Relaxed structures: In0.5Ga0.5Sb/In0.375Al0.625As0.5Sb0.5 on AlSb(001)

Each layer is strained to the substrate's lattice, and an alloy is one quasirandom cell.

Bulk In0.375Al0.625As0.5Sb0.5, strained in its (001) plane (10 Al, 8 As, 6 In and 8 Sb atoms), relaxed in r2SCAN+rVV10:
32
Lattice="8.7186 0 0 0 8.7186 0 0 0 11.8552" pbc="T T T"
In 4.431 4.373 0.574
Al 8.618 4.501 0.664
Al 4.364 8.678 0.67
In 0.027 8.609 0.766
As 6.598 4.411 2.075
As 2.341 8.581 2.137
As 6.41 8.687 2.052
Sb 2.118 4.476 2.181
In 6.509 2.176 3.496
In 2.213 2.049 3.615
In 6.433 6.563 3.623
Al 2.33 6.672 3.719
Sb 8.675 2.045 5.226
As 4.312 6.586 5.238
Sb 0.066 6.67 5.156
Sb 4.402 2.177 5.32
Al 4.354 4.516 6.628
In 0.014 4.374 6.74
Al 4.452 8.6 6.739
Al 8.582 8.691 6.85
Sb 2.183 8.685 8.214
As 6.493 8.659 8.225
Sb 2.317 4.388 8.311
Sb 6.412 4.387 8.292
Al 6.404 2.033 9.63
Al 2.321 2.144 9.732
Al 6.51 6.651 9.723
Al 2.188 6.565 9.82
As 8.679 6.488 11.035
As 4.384 2.026 11.104
Sb 8.699 2.24 11.067
As 4.379 6.673 11.061

A superlattice of the two layers (13 Al, 12 As, 12 Ga, 23 In and 36 Sb atoms), relaxed in r2SCAN:
96
Lattice="8.7186 0 0 0 8.7186 0 0 0 37.1927" pbc="T T T"
Ga 4.349 4.496 0.748
Ga 4.377 8.602 0.75
Ga 8.718 4.421 0.772
In 8.685 8.69 0.937
Sb 2.182 4.397 2.257
Sb 6.525 4.485 2.287
Sb 2.326 8.711 2.388
Sb 6.377 8.606 2.47
In 2.257 2.238 4.012
In 6.47 2.241 3.975
Ga 6.487 6.484 4.008
In 2.211 6.508 4.06
Sb 8.713 2.175 5.626
Sb 8.594 6.537 5.566
Sb 4.467 6.434 5.693
Sb 4.375 2.296 5.807
In 8.68 4.379 7.317
In 4.4 8.687 7.34
In 8.664 8.691 7.324
Ga 4.405 4.405 7.353
Sb 2.277 4.456 8.882
Sb 6.446 4.361 9.003
Sb 2.17 8.609 8.997
Sb 6.536 0.008 9.121
In 2.213 2.212 10.542
Ga 2.222 6.489 10.547
Ga 6.491 2.223 10.565
Ga 6.506 6.505 10.556
Sb 0.003 6.419 11.997
Sb 8.616 2.306 12.095
Sb 4.366 6.533 12.125
Sb 4.451 2.168 12.22
In 8.697 8.691 13.599
Ga 4.398 4.377 13.676
Ga 8.669 4.397 13.685
Ga 4.4 8.682 13.7
Sb 2.18 4.35 15.114
Sb 2.243 0.009 15.198
Sb 6.525 4.44 15.263
Sb 6.496 8.623 15.294
In 2.177 2.208 16.893
In 6.541 2.17 16.919
In 2.188 6.509 16.858
Ga 6.522 6.533 16.873
Sb 8.623 6.444 18.458
Sb 4.447 6.608 18.475
Sb 4.346 2.073 18.614
Sb 0.011 2.258 18.645
In 4.422 4.385 20.126
Al 8.621 4.419 20.168
In 0.019 8.639 20.179
Al 4.366 8.653 20.163
As 6.425 8.684 21.523
As 6.609 4.388 21.586
As 2.32 8.558 21.595
Sb 2.102 4.48 21.699
In 6.508 2.157 22.995
In 2.22 2.028 23.085
In 6.463 6.563 23.101
Al 2.312 6.677 23.21
Sb 8.687 2.034 24.702
As 4.319 6.587 24.694
Sb 0.07 6.676 24.656
Sb 4.396 2.17 24.8
Al 4.353 4.52 26.089
In 0.019 4.365 26.212
Al 4.452 8.592 26.2
Al 8.585 8.697 26.33
Sb 2.188 8.684 27.672
As 6.491 8.661 27.677
Sb 2.324 4.391 27.776
Sb 6.408 4.389 27.75
Al 6.403 2.028 29.075
Al 2.329 2.14 29.182
Al 6.51 6.661 29.17
Al 2.194 6.572 29.273
As 4.392 2.012 30.545
Sb 8.699 2.238 30.497
As 8.68 6.499 30.471
As 4.385 6.695 30.507
In 4.446 4.373 31.82
Al 8.612 4.504 31.931
Al 4.366 8.686 31.992
In 0.027 8.615 32.061
As 6.593 4.419 33.33
Sb 2.134 4.477 33.394
As 6.423 8.692 33.368
As 2.329 8.601 33.454
In 6.524 2.205 34.773
In 2.207 2.105 34.895
In 6.424 6.547 34.91
Al 2.335 6.631 34.961
Sb 0.087 6.527 36.394
Sb 8.68 2.23 36.517
As 4.29 6.55 36.496
Sb 4.408 2.192 36.579
